Relaxed structures from a DFT study of an O vacancy near the interface of amorphous Al2O3 on amorphous SiO2

They can include metastable forms and reference structures, such as a clean host or a free molecule. Learned potentials proposed many of the starting structures, and made any amorphous part.

A periodic cell (Al52O147Si35, charge +1, net moment 1 μB), relaxed in HSE06:
234
Lattice="11 0 0 0 11 0 0 0 24.3453" pbc="T T T"
Al 2.4 8.231 0.098
Al 5.293 0.945 0.15
Al 2.543 2.926 0.227
O 2.853 6.271 0.205
Si 8.979 5.132 0.315
Si 7.183 7.428 0.342
O 1.142 1.899 0.418
O 4.204 8.577 0.392
Al 6.011 4.886 0.524
O 4.116 2.196 0.639
O 2.384 10.142 0.626
Al 0.949 0.142 0.731
Al 10.583 2.783 0.729
O 7.66 4.228 0.864
O 9.448 1.541 0.994
O 6.145 6.513 1.271
Al 9.891 7.589 1.331
O 8.163 8.193 1.409
Al 3.827 9.876 1.624
O 5.104 0.072 1.723
O 9.542 5.855 1.692
O 2.66 3.843 1.819
O 1.917 7.851 1.776
Al 2.441 6.133 1.976
O 5.54 4.137 2.103
Al 8.548 0.991 2.304
Al 4.171 3.039 2.284
O 10.973 3.548 2.262
Al 7.217 3.67 2.496
O 0.646 10.769 2.485
O 10.541 8.412 2.67
O 7.516 10.656 2.714
O 7.11 1.999 2.838
Al 1.282 9.085 2.899
Al 5.53 6.716 3.044
Al 7.462 8.957 2.988
Al 10.417 5.045 3.119
O 1.203 5.55 3.115
O 5.833 8.402 3.063
Al 5.924 0.697 3.182
O 3.793 6.31 3.202
O 3.087 9.8 3.21
Al 1.432 3.674 3.358
O 8.555 4.102 3.529
O 4.471 1.966 3.634
O 9.631 1.32 3.692
Al 0.348 0.811 3.859
O 1.65 1.969 3.932
O 6.619 5.86 4.244
O 9.793 6.242 4.232
O 8.417 8.484 4.35
O 2.874 4.025 4.405
Al 10.201 7.96 4.429
Al 9.347 2.826 4.6
O 0.977 8.572 4.573
O 10.849 3.813 4.73
Al 3.866 10.249 4.706
O 5.571 10.822 4.694
Al 3.055 5.732 4.8
Al 8.344 5.495 4.853
Al 3.187 2.298 4.98
O 0.219 10.993 5.467
O 3.001 0.519 5.6
O 3.532 8.809 5.687
O 4.413 5.792 5.894
O 8.541 4.005 5.986
Al 6.171 6.162 6.041
O 9.79 1.989 6.138
O 1.98 6.541 6.062
Al 1.819 8.293 6.061
Al 6.539 0.157 6.216
O 10.017 8.086 6.23
Al 8.123 8.369 6.166
O 8.133 10.304 6.197
Al 9.631 0.261 6.306
O 8.06 6.495 6.296
O 6.83 1.819 6.448
O 6.176 7.9 6.421
Al 1.595 0.151 6.599
Al 10.358 3.707 6.607
O 3.445 3.005 6.654
Al 4.726 8.696 6.944
O 10.83 5.314 7.01
Al 7.261 3.332 7.103
O 6.097 4.647 7.062
Al 4.306 4.526 7.276
O 5.559 10.209 7.269
O 1.673 9.555 7.408
Al 9.897 6.789 7.509
O 1.393 1.464 7.747
Al 1.501 5.73 7.665
O 9.942 0.12 8.043
Al 2.628 2.793 8.308
O 3.25 5.615 8.332
O 8.664 8.338 8.275
O 10.117 3.143 8.366
O 0.499 7.095 8.443
O 4.025 8.826 8.568
Al 10.848 1.562 8.672
O 8.865 5.857 8.786
O 4.341 3.425 8.88
O 7.455 3.454 8.921
Al 5.72 9.711 9.013
Al 8.914 9.967 8.98
Al 2.439 9.427 9.069
O 7.302 10.561 9.245
Al 9.068 4.18 9.375
Al 7.856 7.21 9.391
O 6.273 8.031 9.636
O 5.047 0.155 9.781
Al 5.855 3.695 9.771
O 1.837 2.749 9.944
O 2.457 10.894 10.042
Al 3.565 5.384 10.181
Al 0.66 6.961 10.197
O 10.945 1.024 10.338
O 5.491 5.317 10.311
O 1.623 5.471 10.264
O 1.885 8.274 10.353
Al 6.675 0.707 10.547
O 9.579 9.887 10.579
O 9.897 4.147 10.916
O 8.334 1.185 10.98
Al 1.686 1.267 10.959
O 5.985 2.446 11.048
O 7.772 6.73 11.084
O 3.965 6.92 11.1
O 10.277 7.279 11.142
Si 9.677 0.349 11.221
Al 5.845 6.992 11.158
Al 4.061 10.826 11.188
Al 1.39 3.994 11.336
O 3.246 4.165 11.67
Si 2.903 8.015 11.671
O 3.665 9.344 11.97
O 5.823 10.959 11.975
O 3.151 1.024 12.129
Si 9.034 7.064 12.122
O 7.643 3.994 12.164
O 0.954 2.347 12.285
Si 9.223 4.274 12.401
Si 6.466 3.003 12.557
O 10.199 0.521 12.74
O 0.868 4.92 12.735
O 6.017 7.776 12.735
O 1.961 7.369 12.786
O 9.262 5.749 13.029
O 8.563 8.25 13.104
O 5.322 3.928 13.221
Si 3.711 4.065 13.255
Si 10.761 1.931 13.352
O 9.705 3.127 13.397
Si 6.122 0.282 13.534
O 6.857 1.745 13.499
Si 1.638 5.992 13.619
Si 3.288 1.15 13.774
Si 7.067 8.415 13.771
O 3.177 2.738 14.036
O 3.104 5.351 14.027
O 6.917 10.026 14.108
O 4.696 0.53 14.246
O 2.16 0.256 14.479
O 0.711 6.437 14.836
O 0.096 1.664 14.894
O 7.005 7.715 15.226
Si 1.071 0.612 15.631
O 0.32 10.32 16.184
Si 10.977 6.518 16.253
O 9.81 5.412 16.469
O 10.321 7.981 16.477
O 1.83 1.335 16.827
Si 6.853 7.806 16.829
O 5.384 7.26 17.237
Si 10.695 9.321 17.293
O 7.099 9.374 17.286
O 1.121 6.287 17.352
O 7.784 6.684 17.532
O 8.105 1.159 17.59
O 1.658 3.738 17.706
Si 8.823 5.479 17.763
O 8.168 3.976 17.949
O 3.186 8.27 17.944
O 9.447 9.994 18.037
Si 7.947 10.558 18.059
Si 1.841 2.216 18.154
Si 1.843 5.223 18.295
O 3.408 5.645 18.289
Si 4.21 7.064 18.294
O 0.699 8.948 18.49
Si 7.978 2.484 18.585
O 3.267 2.017 18.896
O 9.703 6 19.03
Si 2.205 8.975 19.006
O 0.716 1.676 19.212
O 2.623 10.504 19.174
O 6.505 2.25 19.254
O 7.256 10.721 19.527
O 1.102 5.218 19.745
O 9.029 2.377 19.839
O 4.718 7.204 19.845
Si 3.303 0.753 19.908
Si 6.311 0.896 20.143
O 4.803 0.365 20.212
Si 10.644 5.675 20.308
O 2.381 8.164 20.402
Si 0.758 1.288 20.8
O 9.738 4.607 21.103
Si 3.688 7.478 21.064
O 2.341 1.121 21.184
Si 9.548 3.041 21.232
O 10.937 10.971 21.23
O 10.945 6.761 21.436
O 0.014 2.46 21.622
O 6.599 1.223 21.672
O 3.315 6.149 21.901
O 4.415 8.481 22.098
O 9.893 8.877 22.248
O 8.508 2.756 22.437
Si 10.109 10.44 22.532
O 8.674 0.145 22.722
Si 10.99 7.767 22.68
Si 7.695 1.412 22.821
O 1.492 8.249 23.002
O 2.517 4 23.265
Si 3.4 5.33 23.278
Si 5.055 9.099 23.404
O 4.972 10.672 23.403
O 4.947 4.939 23.587
O 6.528 8.453 23.676
O 8.015 6.255 23.907
O 10.882 10.538 23.925
O 10.075 4.156 24.104
O 10.481 7.204 24.126
O 6.861 1.578 24.199

A periodic cell (Al52O147Si35), relaxed in HSE06:
234
Lattice="11 0 0 0 11 0 0 0 24.3453" pbc="T T T"
Al 5.364 1.014 0.132
Al 2.503 2.913 0.14
Al 2.375 8.44 0.052
O 2.879 6.352 0.21
Si 7.122 7.431 0.271
O 1.041 1.966 0.378
Si 8.885 5.163 0.428
O 4.176 8.733 0.362
O 4.08 2.167 0.514
Al 5.991 4.836 0.606
O 2.363 10.314 0.608
Al 0.855 0.231 0.775
Al 10.509 2.815 0.865
O 9.462 1.528 1.229
O 7.639 4.365 1.159
O 6.063 6.559 1.198
Al 9.847 7.772 1.238
O 8.09 8.321 1.265
O 9.547 6.05 1.649
Al 3.821 10.041 1.613
O 5.143 0.203 1.739
O 1.869 8.017 1.702
O 2.641 3.709 1.755
Al 2.393 6.338 1.939
O 5.433 4.118 2.093
Al 4.169 2.959 2.187
O 10.916 3.56 2.41
O 0.61 10.866 2.524
Al 8.512 1.282 2.613
O 10.523 8.524 2.612
O 7.498 10.849 2.813
O 1.19 5.549 2.932
Al 5.44 6.786 2.937
Al 7.414 9.105 2.852
Al 1.256 9.196 2.893
Al 7.135 4.118 3.014
Al 10.32 5.163 2.995
O 5.812 8.468 2.975
O 7.08 2.281 3.108
Al 1.524 3.707 3.172
O 3.693 6.45 3.191
O 3.065 9.89 3.186
Al 5.922 0.871 3.268
O 4.406 1.993 3.634
O 8.766 4.401 3.693
Al 0.317 0.889 3.932
O 1.649 2.014 3.873
O 6.37 5.615 3.94
O 9.606 1.387 4.008
O 8.393 8.385 4.097
O 10.181 6.263 4.346
Al 10.2 7.991 4.344
O 2.787 4.08 4.395
O 0.979 8.555 4.533
Al 3.855 10.294 4.696
O 5.538 10.843 4.689
Al 3.047 5.757 4.781
Al 3.122 2.348 4.966
Al 9.146 5.173 5.362
Al 9.464 2.381 5.474
O 10.938 3.295 5.485
O 0.239 10.911 5.465
O 2.981 0.552 5.603
O 3.554 8.801 5.617
O 4.416 5.724 5.835
Al 6.234 5.935 5.767
Al 7.899 8.213 5.809
O 8.372 3.632 6.048
O 8.019 6.382 6.029
Al 1.873 8.299 5.987
O 1.992 6.552 6.111
O 7.971 10.04 6.113
Al 6.499 0.029 6.233
O 6.118 7.723 6.162
O 9.835 8.347 6.184
Al 9.691 10.423 6.45
Al 1.589 0.147 6.593
O 6.524 1.663 6.632
O 3.402 3.036 6.671
O 10.306 5.447 6.74
O 9.476 1.224 6.778
Al 4.732 8.513 6.878
O 6.092 4.574 7.011
Al 7.117 3.156 7.149
Al 0.146 3.948 7.086
Al 4.332 4.541 7.261
O 1.691 9.509 7.347
O 5.593 9.984 7.257
Al 9.799 6.887 7.606
O 1.268 1.458 7.709
Al 1.741 5.791 7.812
Al 2.483 2.834 8.247
O 10.127 10.467 8.187
Al 10.505 1.311 8.338
O 3.45 5.769 8.326
O 10.175 3.117 8.378
O 0.447 6.951 8.437
O 8.745 8.11 8.501
O 3.991 8.714 8.508
O 8.714 5.694 8.749
O 7.377 3.299 8.946
O 4.261 3.551 8.943
Al 2.429 9.365 9.005
Al 5.7 9.581 8.994
Al 8.929 9.699 9.216
Al 9.001 4.046 9.322
O 7.31 10.363 9.322
Al 7.741 6.992 9.406
O 6.208 7.891 9.611
O 5.043 0.084 9.709
Al 5.831 3.627 9.809
O 1.891 2.739 9.922
O 2.416 10.848 9.954
Al 3.677 5.297 10.129
O 10.822 1.019 10.173
O 1.697 5.421 10.154
Al 0.655 6.872 10.207
O 1.877 8.195 10.291
O 5.578 5.263 10.37
Al 6.653 0.618 10.506
Al 1.568 1.23 10.798
O 9.517 9.85 10.824
O 8.278 1.194 10.911
O 9.778 4.141 10.884
O 5.912 2.386 11.082
O 7.758 6.714 11.131
O 3.976 6.841 11.097
Al 4.007 10.81 11.097
Si 9.639 0.394 11.194
Al 5.836 6.94 11.202
O 10.296 7.232 11.163
Al 1.465 3.951 11.275
Si 2.913 7.961 11.6
O 3.285 4.139 11.662
O 3.676 9.298 11.849
O 5.783 10.909 11.933
O 3.063 0.961 12.055
Si 9.036 7.051 12.133
O 0.922 2.352 12.179
O 7.579 3.962 12.215
Si 9.159 4.271 12.374
Si 6.422 2.944 12.576
O 0.889 4.939 12.616
O 10.172 0.602 12.704
O 1.985 7.361 12.755
O 5.994 7.74 12.765
O 9.244 5.731 13.034
O 8.558 8.224 13.129
Si 10.766 1.99 13.3
O 5.292 3.854 13.291
Si 3.688 4.016 13.254
O 9.71 3.174 13.39
Si 6.073 0.232 13.489
O 6.834 1.678 13.497
Si 1.637 5.975 13.561
Si 3.226 1.096 13.688
Si 7.059 8.392 13.774
O 3.103 2.68 13.98
O 3.071 5.302 14.022
O 6.875 9.997 14.095
O 4.636 0.488 14.176
O 2.119 0.208 14.44
O 0.14 1.735 14.839
O 0.694 6.416 14.771
O 7.005 7.714 15.24
Si 1.058 0.643 15.584
O 0.253 10.389 16.15
Si 10.997 6.536 16.201
O 9.817 5.449 16.438
O 10.361 8.008 16.427
O 1.834 1.347 16.785
Si 6.86 7.841 16.835
O 1.151 6.301 17.291
O 5.401 7.291 17.259
O 7.096 9.419 17.274
Si 10.696 9.352 17.253
O 7.803 6.732 17.538
O 8.157 1.191 17.576
O 1.707 3.764 17.681
Si 8.846 5.529 17.741
O 8.2 4.022 17.927
O 3.211 8.325 17.93
O 9.444 9.983 18.03
Si 7.963 10.592 18.045
Si 1.874 2.233 18.109
Si 1.861 5.255 18.268
O 3.42 5.695 18.296
Si 4.221 7.115 18.31
O 0.723 9.004 18.434
Si 8.017 2.527 18.558
O 3.307 2.013 18.829
O 9.742 6.073 18.985
Si 2.212 9.003 18.993
O 0.759 1.707 19.183
O 6.534 2.295 19.2
O 2.637 10.517 19.24
O 7.278 10.771 19.513
O 1.105 5.253 19.708
O 9.063 2.44 19.816
Si 3.335 0.797 19.898
O 4.72 7.27 19.86
Si 6.341 0.959 20.117
O 4.838 0.421 20.202
Si 10.661 5.748 20.279
O 2.344 8.131 20.352
Si 0.808 1.407 20.791
O 9.712 4.708 21.062
Si 3.668 7.53 21.072
O 2.393 1.235 21.165
Si 9.586 3.136 21.196
O 10.976 0.131 21.297
O 10.977 6.836 21.397
O 0.09 2.635 21.543
O 6.647 1.332 21.627
O 3.375 6.208 21.935
O 4.308 8.636 22.059
O 9.932 8.988 22.117
O 8.583 2.819 22.414
Si 10.114 10.523 22.541
Si 0.007 7.88 22.615
O 8.677 0.222 22.733
Si 7.719 1.51 22.799
O 1.516 8.36 22.93
O 2.5 4.076 23.253
Si 3.43 5.377 23.317
Si 5.049 9.165 23.357
O 5.121 10.735 23.374
O 6.46 8.383 23.536
O 4.96 4.926 23.619
O 7.99 6.243 23.9
O 10.835 10.527 23.967
O 10.476 7.384 24.058
O 6.885 1.741 24.157
O 9.979 4.169 24.238

A periodic cell (Al52O147Si35), relaxed in HSE06:
234
Lattice="11 0 0 0 11 0 0 0 24.3453" pbc="T T T"
Al 5.359 1.013 0.129
Al 2.536 2.936 0.108
Al 2.39 8.484 0.064
O 2.883 6.386 0.2
O 1.078 1.986 0.349
Si 7.143 7.466 0.297
Si 8.898 5.197 0.396
O 4.197 8.749 0.385
O 4.1 2.188 0.493
Al 6.008 4.872 0.589
O 2.398 10.345 0.605
Al 10.535 2.86 0.749
Al 0.891 0.254 0.779
O 9.41 1.606 0.939
O 7.661 4.381 1.139
O 6.08 6.582 1.206
Al 9.872 7.768 1.273
O 8.123 8.32 1.308
Al 3.83 10.056 1.642
O 5.134 0.234 1.747
O 2.694 3.762 1.711
O 9.518 6.042 1.668
O 1.899 8.069 1.725
Al 2.412 6.384 1.926
O 5.454 4.136 2.07
Al 4.197 2.966 2.165
Al 8.492 1.268 2.327
O 10.957 3.604 2.303
O 0.638 10.905 2.53
O 10.551 8.5 2.652
O 7.503 10.854 2.693
O 1.195 5.591 2.913
Al 7.447 9.123 2.893
Al 1.261 9.245 2.927
O 7.106 2.284 3.032
Al 7.125 4.116 2.975
Al 10.344 5.151 2.963
Al 5.473 6.794 2.952
O 5.855 8.47 3.01
Al 1.565 3.745 3.086
O 3.717 6.468 3.173
O 3.098 9.927 3.221
Al 5.959 0.879 3.265
O 9.665 1.518 3.59
O 4.424 2.042 3.639
O 8.805 4.203 3.746
O 1.671 2.079 3.809
Al 0.29 1.026 3.896
O 6.424 5.605 3.932
O 8.43 8.518 4.196
O 10.082 6.229 4.291
O 2.745 4.12 4.384
Al 10.207 7.978 4.401
O 0.951 8.68 4.59
Al 3.044 5.789 4.749
Al 3.889 10.369 4.739
O 5.594 10.935 4.728
Al 9.068 2.558 4.932
Al 3.111 2.39 4.954
Al 9.078 5.195 5.387
O 0.053 0.124 5.49
O 10.706 2.961 5.504
O 2.886 0.587 5.576
O 3.533 8.861 5.635
O 8.315 1.11 5.682
O 4.409 5.698 5.792
Al 6.21 5.945 5.803
Al 7.946 8.187 5.911
O 8.219 3.701 6.041
O 1.966 6.576 6.042
Al 1.861 8.338 6.017
O 7.969 6.367 6.054
O 6.1 7.728 6.162
O 9.883 8.076 6.199
Al 6.647 0.231 6.302
Al 9.409 10.887 6.251
O 7.978 9.875 6.478
Al 1.484 0.181 6.567
O 3.369 3.07 6.665
O 10.31 5.343 6.699
Al 4.766 8.606 6.844
O 6.188 1.742 7.022
Al 0.047 3.784 6.986
O 6.046 4.657 7.12
Al 7.03 3.193 7.205
O 5.586 10.086 7.207
Al 4.293 4.562 7.251
O 1.621 9.564 7.372
Al 9.85 6.856 7.577
Al 1.67 5.72 7.676
O 1.305 1.472 7.751
O 9.861 0.054 7.984
Al 2.515 2.856 8.281
O 10.076 3.028 8.342
O 3.35 5.743 8.291
O 0.478 6.878 8.409
O 8.862 8.176 8.5
O 4.002 8.753 8.476
Al 10.756 1.44 8.664
O 8.778 5.75 8.746
Al 5.696 9.646 8.938
O 7.377 3.374 8.993
O 4.189 3.561 8.982
Al 2.45 9.393 9.007
Al 8.883 9.865 8.978
Al 8.988 4.088 9.319
O 7.279 10.455 9.272
Al 7.836 7.098 9.41
O 6.26 7.943 9.59
O 5.019 0.075 9.748
Al 5.8 3.64 9.805
O 1.817 2.707 9.948
O 2.429 10.84 10.014
Al 3.63 5.298 10.121
O 1.695 5.397 10.238
Al 0.674 6.852 10.181
O 10.911 0.966 10.333
O 1.877 8.199 10.269
O 5.529 5.266 10.367
Al 6.64 0.639 10.508
O 9.558 9.849 10.59
Al 1.66 1.212 10.927
O 9.822 4.101 10.863
O 8.291 1.141 10.973
O 5.911 2.381 11.073
O 7.773 6.689 11.11
O 3.971 6.862 11.063
Si 9.635 0.306 11.223
Al 5.843 6.949 11.15
O 10.315 7.195 11.153
Al 4.038 10.769 11.155
Al 1.448 3.933 11.329
Si 2.893 7.95 11.596
O 3.27 4.098 11.692
O 3.635 9.283 11.921
O 5.794 10.902 11.953
O 3.125 0.957 12.112
Si 9.053 7.009 12.116
O 7.598 3.942 12.168
O 0.949 2.294 12.268
Si 9.18 4.223 12.354
Si 6.431 2.947 12.562
O 10.168 0.49 12.74
O 0.869 4.87 12.699
O 1.955 7.309 12.721
O 6.019 7.748 12.726
O 9.256 5.684 13.016
O 8.586 8.196 13.106
Si 10.745 1.903 13.325
O 5.315 3.874 13.277
Si 3.707 4.014 13.274
O 9.686 3.089 13.355
Si 6.105 0.228 13.504
O 6.837 1.688 13.498
Si 1.631 5.951 13.579
Si 7.083 8.382 13.747
Si 3.275 1.095 13.752
O 3.166 2.678 14.039
O 3.081 5.302 14.034
O 6.932 9.992 14.077
O 4.678 0.46 14.226
O 2.147 0.222 14.486
O 0.704 6.433 14.788
O 0.093 1.67 14.873
O 7.014 7.712 15.22
Si 1.066 0.631 15.621
Si 0.006 6.536 16.219
O 0.305 10.354 16.19
O 9.836 5.439 16.459
O 10.355 8 16.461
O 1.821 1.37 16.813
Si 6.873 7.842 16.817
O 5.407 7.311 17.247
O 1.168 6.313 17.303
Si 10.707 9.338 17.289
O 7.122 9.417 17.262
O 7.804 6.723 17.524
O 8.162 1.192 17.589
O 1.726 3.781 17.707
Si 8.854 5.529 17.754
O 3.221 8.352 17.944
O 8.211 4.022 17.95
O 9.458 9.992 18.049
Si 1.881 2.251 18.139
Si 7.972 10.591 18.051
Si 1.878 5.274 18.286
O 3.434 5.721 18.313
Si 4.236 7.14 18.311
O 0.724 8.986 18.479
Si 8.027 2.525 18.577
O 3.318 2.023 18.848
O 9.741 6.087 19
Si 2.221 9.017 19.014
O 0.769 1.729 19.218
O 6.547 2.292 19.229
O 2.63 10.538 19.258
O 7.276 10.76 19.515
O 1.114 5.274 19.722
O 9.076 2.428 19.833
Si 3.346 0.808 19.919
O 4.749 7.299 19.857
Si 6.355 0.95 20.14
O 4.846 0.424 20.222
Si 10.665 5.756 20.291
O 2.372 8.152 20.374
Si 0.822 1.407 20.822
O 9.723 4.7 21.06
Si 3.699 7.544 21.073
O 2.41 1.253 21.191
Si 9.588 3.132 21.212
O 0.017 0.113 21.325
O 10.98 6.83 21.424
O 0.084 2.619 21.584
O 6.672 1.308 21.651
O 3.39 6.216 21.918
O 4.344 8.624 22.082
O 9.941 8.98 22.155
O 8.575 2.83 22.427
Si 0.018 7.871 22.644
Si 10.142 10.515 22.568
O 8.707 0.219 22.733
Si 7.746 1.501 22.826
O 1.522 8.368 22.95
O 2.507 4.107 23.233
Si 3.435 5.408 23.309
Si 5.064 9.182 23.378
O 5.1 10.752 23.364
O 4.965 4.957 23.616
O 6.494 8.442 23.578
O 7.987 6.279 23.895
O 10.862 10.514 23.996
O 10.494 7.364 24.09
O 6.894 1.716 24.179
O 10.01 4.251 24.168

A periodic cell (Al52O147Si35, charge -1, net moment 1 μB), relaxed in HSE06:
234
Lattice="11 0 0 0 11 0 0 0 24.3453" pbc="T T T"
Al 2.382 8.451 0.049
Al 5.365 1.006 0.136
Al 2.509 2.913 0.13
O 2.876 6.353 0.194
Si 7.134 7.43 0.262
O 4.187 8.725 0.34
O 1.045 1.967 0.362
Si 8.887 5.157 0.422
O 4.087 2.169 0.498
Al 5.987 4.835 0.603
O 2.388 10.311 0.603
Al 0.88 0.23 0.77
Al 10.512 2.812 0.858
O 7.638 4.363 1.145
O 9.456 1.529 1.207
O 6.074 6.559 1.183
Al 9.854 7.766 1.242
O 8.103 8.324 1.251
O 9.552 6.043 1.64
Al 3.844 10.012 1.63
O 5.147 0.199 1.735
O 2.643 3.706 1.741
O 1.879 8.021 1.695
Al 2.395 6.338 1.93
O 5.432 4.116 2.085
Al 4.17 2.955 2.184
O 10.915 3.558 2.399
O 0.616 10.864 2.512
Al 8.517 1.285 2.603
O 10.531 8.519 2.61
Al 7.415 9.112 2.841
O 7.503 10.853 2.8
O 1.185 5.547 2.911
Al 5.444 6.8 2.931
O 5.8 8.491 2.916
Al 1.262 9.193 2.9
Al 7.131 4.12 3.017
Al 10.32 5.159 2.995
O 7.084 2.283 3.098
Al 1.526 3.706 3.161
O 3.698 6.45 3.173
O 3.063 9.889 3.193
Al 5.926 0.873 3.27
O 4.409 1.992 3.631
O 8.767 4.399 3.688
Al 0.324 0.884 3.929
O 1.648 2.018 3.867
O 6.373 5.622 3.929
O 9.615 1.394 3.993
O 8.389 8.381 4.082
O 10.178 6.262 4.341
Al 10.2 7.992 4.348
O 2.794 4.08 4.375
O 0.975 8.554 4.537
Al 3.852 10.3 4.707
O 5.54 10.842 4.686
Al 3.053 5.759 4.767
Al 3.125 2.356 4.967
Al 9.145 5.17 5.363
Al 9.459 2.382 5.463
O 10.926 3.308 5.481
O 0.243 10.917 5.465
O 2.984 0.57 5.606
O 3.548 8.809 5.625
O 4.415 5.713 5.829
Al 6.23 5.937 5.763
Al 7.889 8.214 5.796
O 8.363 3.63 6.046
O 8.015 6.379 6.028
Al 1.873 8.298 5.996
O 1.98 6.541 6.081
O 6.109 7.733 6.104
O 7.971 10.041 6.106
Al 6.495 0.024 6.237
O 9.825 8.342 6.185
Al 9.689 10.424 6.446
Al 1.593 0.157 6.599
O 6.514 1.657 6.649
O 3.393 3.051 6.676
O 10.3 5.448 6.743
O 9.475 1.227 6.769
Al 4.727 8.488 6.888
O 6.089 4.578 7.021
Al 0.136 3.946 7.091
Al 7.109 3.154 7.152
Al 4.327 4.549 7.264
O 5.595 9.968 7.258
O 1.677 9.518 7.356
Al 9.789 6.888 7.608
O 1.255 1.469 7.717
Al 1.736 5.806 7.769
Al 2.466 2.85 8.249
O 10.109 10.474 8.192
Al 10.491 1.313 8.335
O 3.431 5.774 8.329
O 10.162 3.118 8.385
O 0.442 6.937 8.442
O 8.748 8.107 8.521
O 3.991 8.733 8.537
O 8.714 5.692 8.756
O 7.367 3.298 8.957
O 4.245 3.564 8.959
Al 2.417 9.368 9.006
Al 5.684 9.589 9
Al 8.915 9.7 9.22
Al 8.99 4.046 9.328
O 7.299 10.37 9.331
Al 7.721 6.987 9.397
O 6.202 7.904 9.642
O 5.034 0.104 9.716
Al 5.819 3.632 9.815
O 1.881 2.747 9.935
O 2.401 10.844 9.978
Al 3.665 5.304 10.131
O 10.807 1.027 10.181
O 1.701 5.424 10.203
Al 0.656 6.869 10.205
O 1.868 8.199 10.309
O 5.567 5.263 10.392
Al 6.643 0.625 10.507
Al 1.556 1.233 10.796
O 9.506 9.854 10.831
O 8.264 1.2 10.936
O 9.757 4.136 10.899
O 5.905 2.397 11.101
O 7.761 6.71 11.132
O 3.971 6.847 11.111
Al 3.992 10.805 11.096
Si 9.627 0.397 11.2
Al 5.83 6.943 11.207
O 10.309 7.229 11.182
Al 1.471 3.951 11.295
Si 2.905 7.965 11.611
O 3.285 4.131 11.69
O 3.659 9.305 11.884
O 5.779 10.905 11.938
O 3.072 0.973 12.06
Si 9.037 7.049 12.129
O 0.919 2.345 12.191
O 7.567 3.971 12.26
Si 9.148 4.272 12.389
Si 6.412 2.942 12.594
O 10.16 0.603 12.714
O 0.889 4.918 12.656
O 1.991 7.354 12.777
O 5.993 7.728 12.783
O 9.243 5.735 13.046
O 8.56 8.225 13.13
Si 10.758 1.989 13.303
O 5.285 3.84 13.33
Si 3.683 4.008 13.278
O 9.707 3.177 13.406
Si 6.068 0.226 13.492
O 6.828 1.672 13.512
Si 1.642 5.97 13.575
Si 3.227 1.091 13.689
Si 7.064 8.389 13.775
O 3.095 2.671 14.007
O 3.071 5.294 14.053
O 6.868 9.991 14.105
O 4.633 0.48 14.19
O 2.116 0.197 14.436
O 0.134 1.73 14.845
O 0.7 6.422 14.787
O 7.027 7.712 15.247
Si 1.06 0.641 15.576
Si 10.996 6.539 16.208
O 0.256 10.391 16.157
O 9.814 5.455 16.447
O 10.357 8.01 16.439
O 1.846 1.345 16.774
Si 6.863 7.84 16.837
O 5.4 7.287 17.248
O 1.142 6.304 17.308
O 7.096 9.417 17.281
Si 10.697 9.356 17.258
O 8.159 1.193 17.575
O 7.799 6.734 17.557
O 1.706 3.763 17.672
Si 8.848 5.533 17.752
O 8.201 4.025 17.93
O 3.205 8.313 17.913
O 9.445 9.987 18.034
Si 7.963 10.594 18.045
Si 1.878 2.232 18.096
Si 1.859 5.25 18.27
O 3.419 5.688 18.291
Si 4.22 7.108 18.3
O 0.725 9.009 18.439
Si 8.021 2.529 18.558
O 3.309 2.018 18.823
O 9.745 6.072 18.995
Si 2.22 9.001 18.982
O 0.76 1.7 19.163
O 6.536 2.298 19.196
O 2.661 10.515 19.207
O 7.279 10.774 19.512
O 1.105 5.237 19.711
O 9.068 2.441 19.813
O 4.723 7.268 19.846
Si 3.339 0.795 19.885
Si 6.346 0.964 20.119
O 4.842 0.43 20.2
Si 10.665 5.742 20.289
O 2.356 8.136 20.343
Si 0.806 1.401 20.773
O 2.388 1.216 21.148
O 9.71 4.703 21.065
Si 3.679 7.534 21.067
Si 9.595 3.129 21.198
O 10.954 0.136 21.264
O 10.992 6.826 21.403
O 0.107 2.64 21.522
O 6.66 1.342 21.621
O 3.383 6.21 21.922
O 4.333 8.644 22.035
O 9.954 8.984 22.104
O 8.606 2.793 22.417
Si 10.121 10.52 22.529
Si 0.028 7.881 22.617
O 8.672 0.195 22.723
Si 7.728 1.493 22.806
O 1.538 8.365 22.914
O 2.51 4.074 23.235
Si 3.435 5.379 23.31
Si 5.065 9.164 23.348
O 5.141 10.735 23.358
O 6.474 8.378 23.517
O 4.967 4.933 23.604
O 8.011 6.248 23.887
O 10.869 10.547 23.935
O 10.501 7.397 24.06
O 6.89 1.729 24.153
O 9.982 4.166 24.225
